Relaxed crystal structures

CsThSnP3 (Cmcm), relaxed in r2SCAN:
{"group": "Cmcm", "cell": {"a": 4.254, "b": 16.325, "c": 11.263}, "sites": [["Cs", "4c", 0, 0.7415, 0.25], ["Th", "4a", 0, 0, 0], ["Sn", "4c", 0, 0.4586, 0.25], ["P", "8f", 0, 0.3846, 0.0601], ["P", "4c", 0, 0.0565, 0.25]]}

CsThSnP3 (Cmcm), no spin, relaxed in r2SCAN:
{"group": "Cmcm", "cell": {"a": 4.926, "b": 16.737, "c": 9.342}, "sites": [["Cs", "4c", 0, 0.773, 0.25], ["Sn", "4a", 0, 0, 0], ["Th", "4c", 0, 0.5146, 0.25], ["P", "8f", 0, 0.3957, 0.0292], ["P", "4c", 0, 0.0879, 0.25]]}

BaYSnP3 (Cmcm), relaxed in r2SCAN:
{"group": "Cmcm", "cell": {"a": 4.146, "b": 14.495, "c": 10.899}, "sites": [["Ba", "4c", 0, 0.75, 0.25], ["Y", "4a", 0, 0, 0], ["Sn", "4c", 0, 0.4662, 0.25], ["P", "8f", 0, 0.3697, 0.0645], ["P", "4c", 0, 0.0747, 0.25]]}

BaYSnP3 (C2/m), no spin, relaxed in r2SCAN:
{"group": "C2/m", "cell": {"a": 14.65, "b": 4.127, "c": 11.053, "beta": 96.08}, "sites": [["Ba", "4i", 0.7535, 0, 0.2174], ["Y", "2a", 0, 0, 0], ["Y", "2c", 0, 0, 0.5], ["Sn", "4i", 0.4721, 0, 0.246], ["P", "4i", 0.3732, 0, 0.0504], ["P", "4i", 0.3735, 0, 0.4125], ["P", "4i", 0.0798, 0, 0.2606]]}

Ba2RuSn3 (P-62m), relaxed in r2SCAN:
{"group": "P-62m", "cell": {"a": 7.067, "c": 4.432}, "sites": [["Ba", "2c", "1/3", "2/3", 0], ["Ru", "1a", 0, 0, 0], ["Sn", "3g", 0.2363, 0, 0.5]]}

CaSnAs2 (I-42d), relaxed in r2SCAN:
{"group": "I-42d", "cell": {"a": 7, "c": 9.737}, "sites": [["Ca", "4a", 0, 0, 0], ["Sn", "4b", 0, 0, 0.5], ["As", "8d", 0.2887, 0.25, 0.125]]}

CaSnAs2 (Fdd2), no spin, relaxed in r2SCAN:
{"group": "Fdd2", "cell": {"a": 10.789, "b": 8.883, "c": 9.164}, "sites": [["Ca", "8a", 0, 0, 0.047], ["Sn", "8a", 0, 0, 0.4719], ["As", "16b", 0.2711, 0.994, 0.0667]]}

SrSnAs2 (Fdd2), relaxed in r2SCANh:
{"group": "Fdd2", "cell": {"a": 10.989, "b": 9.269, "c": 9.393}, "sites": [["Sr", "8a", 0, 0, 0.05], ["Sn", "8a", 0, 0, 0.477], ["As", "16b", 0.2787, 0.984, 0.0765]]}

NaSn2As3 (Cmc21), relaxed in r2SCANh:
{"group": "Cmc2_1", "cell": {"a": 13.225, "b": 7.717, "c": 6.976}, "sites": [["Na", "4a", 0, 0.3624, 0.985], ["Sn", "8b", 0.1656, 0.8474, 0.0112], ["As", "4a", 0, 0.282, 0.3845], ["As", "8b", 0.1769, 0.8303, 0.3888]]}

Ba2SnAs4 (I-42d), relaxed in r2SCAN:
{"group": "I-42d", "cell": {"a": 10.792, "c": 7.77}, "sites": [["Ba", "8d", 0.3634, 0.25, 0.125], ["Sn", "4a", 0, 0, 0], ["As", "16e", 0.068, 0.162, 0.2248]]}

BaSnAs2 (C2/c), no spin, relaxed in r2SCAN:
{"group": "C2/c", "cell": {"a": 11.563, "b": 11.586, "c": 15.484, "beta": 99.34}, "sites": [["Ba", "8f", 0.4827, 0.1679, 0.1063], ["Ba", "8f", 0.2321, 0.0834, 0.6238], ["Sn", "8f", 0.4003, 0.1918, 0.8483], ["Sn", "8f", 0.1488, 0.0585, 0.337], ["As", "4e", 0, 0.9102, 0.25], ["As", "4e", 0, 0.4485, 0.25], ["As", "8f", 0.1872, 0.4573, 0.0525], ["As", "8f", 0.2668, 0.1778, 0.2347], ["As", "8f", 0.4251, 0.2969, 0.5553]]}

SrSnAs2 (C2/c), relaxed in r2SCANh:
{"group": "C2/c", "cell": {"a": 11.357, "b": 11.412, "c": 14.847, "beta": 99.16}, "sites": [["Sr", "8f", 0.4881, 0.1609, 0.1119], ["Sr", "8f", 0.2372, 0.0874, 0.6302], ["Sn", "8f", 0.4013, 0.1929, 0.8553], ["Sn", "8f", 0.1496, 0.0582, 0.3415], ["As", "4e", 0, 0.9081, 0.25], ["As", "4e", 0, 0.4464, 0.25], ["As", "8f", 0.177, 0.4677, 0.0452], ["As", "8f", 0.267, 0.1749, 0.2306], ["As", "8f", 0.4119, 0.2861, 0.5478]]}

Ba2Sn2AsP3 (Fmm2), relaxed in r2SCANh:
{"group": "Fmm2", "cell": {"a": 6.945, "b": 11.196, "c": 11.111}, "sites": [["Ba", "8b", 0.25, 0.25, 0.25], ["Sn", "8d", 0.2527, 0, -0.0025], ["As", "4a", 0, 0, 0.1759], ["P", "4a", 0, 0, 0.8287], ["P", "8c", 0, 0.3301, -0.0013]]}

SrSnAs2 (P21/c), relaxed in r2SCAN:
{"group": "P2_1/c", "cell": {"a": 6.911, "b": 9.696, "c": 7.413, "beta": 95.48}, "sites": [["Sr", "4e", 0.5417, 0.1367, 0.2922], ["Sn", "4e", 0.1058, 0.1414, 0.9052], ["As", "4e", 0.2601, 0.9169, 0.0675], ["As", "4e", 0.2418, 0.3569, 0.0871]]}

BaSnAs2 (C2/c), relaxed in r2SCAN:
{"group": "C2/c", "cell": {"a": 11.57, "b": 11.597, "c": 15.479, "beta": 99.4}, "sites": [["Ba", "8f", 0.4829, 0.1678, 0.1064], ["Ba", "8f", 0.2316, 0.0828, 0.6238], ["Sn", "8f", 0.4004, 0.1915, 0.8484], ["Sn", "8f", 0.149, 0.0588, 0.337], ["As", "4e", 0, 0.9106, 0.25], ["As", "4e", 0, 0.4486, 0.25], ["As", "8f", 0.1861, 0.4585, 0.0526], ["As", "8f", 0.2668, 0.1781, 0.2345], ["As", "8f", 0.4246, 0.2963, 0.5554]]}
